Relaxed structures from a DFT study of Te on Cu's site at the coherent twin boundary on (111) in Cu (Fm-3m)

They can include metastable forms and reference structures, such as a clean host or a free molecule. Learned potentials proposed many of the starting structures, and made any amorphous part.

A guest at one site (Cu191Te), relaxed in r2SCAN:
192
Lattice="7.5852 -4.3793 0 0 8.7586 0 0 0 33.0426" pbc="T T T"
Cu 5.048 -2.914 2.099
Cu 3.805 -0.735 2.088
Cu 6.32 -0.717 2.088
Cu 2.537 1.465 2.099
Cu 5.046 1.452 2.088
Cu 3.781 3.644 2.088
Cu 1.265 3.663 2.088
Cu 0 5.829 2.099
Cu 2.539 5.831 2.088
Cu 1.311 -0.757 2.172
Cu 0 1.514 2.172
Cu 6.274 3.622 2.172
Cu 6.318 -3.648 4.184
Cu 2.547 -1.47 4.177
Cu 5.065 -1.459 4.157
Cu 1.267 0.731 4.184
Cu 3.789 0.722 4.157
Cu 6.316 0.736 4.157
Cu 0 2.941 4.177
Cu 2.52 2.92 4.157
Cu 5.039 2.909 4.177
Cu 1.269 5.116 4.157
Cu 3.796 5.102 4.157
Cu 0 7.296 4.184
Cu 3.8 -2.194 6.22
Cu 6.323 -2.187 6.228
Cu 0 0 6.24
Cu 2.529 -0.003 6.228
Cu 5.057 0 6.218
Cu 1.262 2.192 6.228
Cu 3.785 2.185 6.22
Cu 6.318 2.19 6.228
Cu 0 4.388 6.22
Cu 2.528 4.379 6.218
Cu 5.056 4.376 6.228
Cu 1.267 6.57 6.228
Cu 5.058 -2.92 8.288
Cu 1.266 -0.731 8.291
Cu 3.795 -0.732 8.283
Cu 6.322 -0.727 8.283
Cu 0 1.462 8.291
Cu 2.527 1.459 8.288
Cu 5.054 1.459 8.283
Cu 3.79 3.647 8.283
Cu 6.319 3.648 8.291
Cu 1.263 3.653 8.283
Cu 0 5.841 8.288
Cu 2.532 5.838 8.283
Cu 3.793 -2.19 10.348
Cu 6.32 -2.188 10.348
Cu 0 0 10.35
Cu 2.53 0 10.348
Cu 5.057 0 10.346
Cu 1.265 2.191 10.348
Cu 3.792 2.19 10.348
Cu 6.32 2.188 10.348
Cu 0 4.379 10.348
Cu 2.528 4.379 10.346
Cu 5.055 4.379 10.348
Cu 1.265 6.567 10.348
Cu 6.32 -3.649 12.402
Cu 2.529 -1.46 12.403
Cu 5.056 -1.459 12.404
Cu 1.265 0.73 12.402
Cu 3.793 0.73 12.404
Cu 6.321 0.729 12.404
Cu 0 2.92 12.403
Cu 2.529 2.92 12.404
Cu 5.056 2.919 12.403
Cu 1.264 5.108 12.404
Cu 3.792 5.11 12.404
Cu 0 7.298 12.402
Cu 5.056 -2.919 14.459
Cu 1.264 -0.73 14.458
Cu 3.792 -0.73 14.46
Cu 6.321 -0.73 14.46
Cu 0 1.46 14.458
Cu 2.529 1.46 14.459
Cu 5.057 1.46 14.46
Cu 1.264 3.649 14.46
Cu 3.793 3.649 14.46
Cu 6.321 3.649 14.458
Cu 0 5.838 14.459
Cu 2.528 5.839 14.46
Cu 3.793 -2.19 16.516
Cu 6.321 -2.19 16.516
Cu 0 0 16.516
Cu 2.528 0 16.516
Cu 5.057 0 16.516
Cu 1.264 2.189 16.516
Cu 3.793 2.19 16.516
Cu 6.321 2.19 16.516
Cu 0 4.379 16.516
Cu 2.528 4.379 16.516
Cu 5.057 4.379 16.516
Cu 1.264 6.569 16.516
Cu 6.321 -3.649 18.573
Cu 2.529 -1.46 18.572
Cu 5.057 -1.46 18.571
Cu 1.264 0.73 18.573
Cu 3.792 0.73 18.571
Cu 6.321 0.73 18.571
Cu 0 2.92 18.572
Cu 2.528 2.919 18.571
Cu 5.056 2.919 18.572
Cu 1.264 5.109 18.571
Cu 3.793 5.109 18.571
Cu 0 7.299 18.573
Cu 5.056 -2.919 20.628
Cu 1.265 -0.73 20.629
Cu 3.793 -0.73 20.628
Cu 6.321 -0.729 20.628
Cu 0 1.46 20.629
Cu 2.529 1.46 20.628
Cu 5.056 1.459 20.628
Cu 3.792 3.649 20.628
Cu 6.32 3.649 20.629
Cu 1.264 3.65 20.628
Cu 0 5.839 20.628
Cu 2.529 5.839 20.628
Cu 3.792 -2.19 22.684
Cu 6.32 -2.188 22.683
Cu 0 0 22.682
Cu 2.53 0 22.683
Cu 5.057 0 22.685
Cu 1.265 2.191 22.683
Cu 3.793 2.19 22.684
Cu 6.32 2.188 22.683
Cu 0 4.379 22.684
Cu 2.528 4.379 22.685
Cu 5.055 4.38 22.683
Cu 1.265 6.567 22.683
Cu 6.319 -3.648 24.74
Cu 2.527 -1.459 24.744
Cu 5.054 -1.459 24.748
Cu 1.266 0.731 24.74
Cu 3.795 0.732 24.748
Cu 6.322 0.727 24.748
Cu 0 2.918 24.744
Cu 2.532 2.92 24.748
Cu 5.058 2.92 24.744
Cu 1.263 5.106 24.748
Cu 3.79 5.111 24.748
Cu 0 7.297 24.74
Cu 3.785 -2.185 26.812
Cu 6.318 -2.19 26.803
Cu 0 0 26.791
Cu 2.529 0.003 26.803
Cu 5.057 0 26.813
Cu 1.267 2.189 26.803
Cu 3.8 2.194 26.812
Cu 6.323 2.187 26.803
Cu 0 4.37 26.812
Cu 2.528 4.379 26.813
Cu 5.056 4.382 26.803
Cu 1.262 6.567 26.803
Cu 1.267 -0.731 28.847
Cu 0 1.463 28.847
Cu 6.318 3.648 28.847
Cu 5.039 -2.909 28.854
Cu 3.789 -0.722 28.874
Cu 6.316 -0.736 28.874
Cu 2.547 1.47 28.854
Cu 5.065 1.459 28.874
Cu 1.269 3.643 28.874
Cu 3.796 3.657 28.874
Cu 0 5.818 28.854
Cu 2.52 5.838 28.874
Cu 6.274 -3.622 30.859
Cu 2.537 -1.465 30.933
Cu 5.046 -1.452 30.944
Cu 3.805 0.735 30.944
Cu 6.32 0.717 30.944
Cu 1.311 0.757 30.859
Cu 0 2.93 30.933
Cu 2.539 2.927 30.944
Cu 5.048 2.914 30.933
Cu 1.265 5.096 30.944
Cu 3.781 5.115 30.944
Cu 0 7.244 30.859
Cu 3.793 -2.19 33.037
Cu 6.276 -2.111 33.037
Te 0 0 33.037
Cu 2.619 0 33.037
Cu 5.057 0 33.037
Cu 6.276 2.111 33.037
Cu 3.793 2.19 33.037
Cu 1.31 2.268 33.037
Cu 0 4.379 33.037
Cu 2.528 4.379 33.037
Cu 4.966 4.379 33.037
Cu 1.31 6.49 33.037
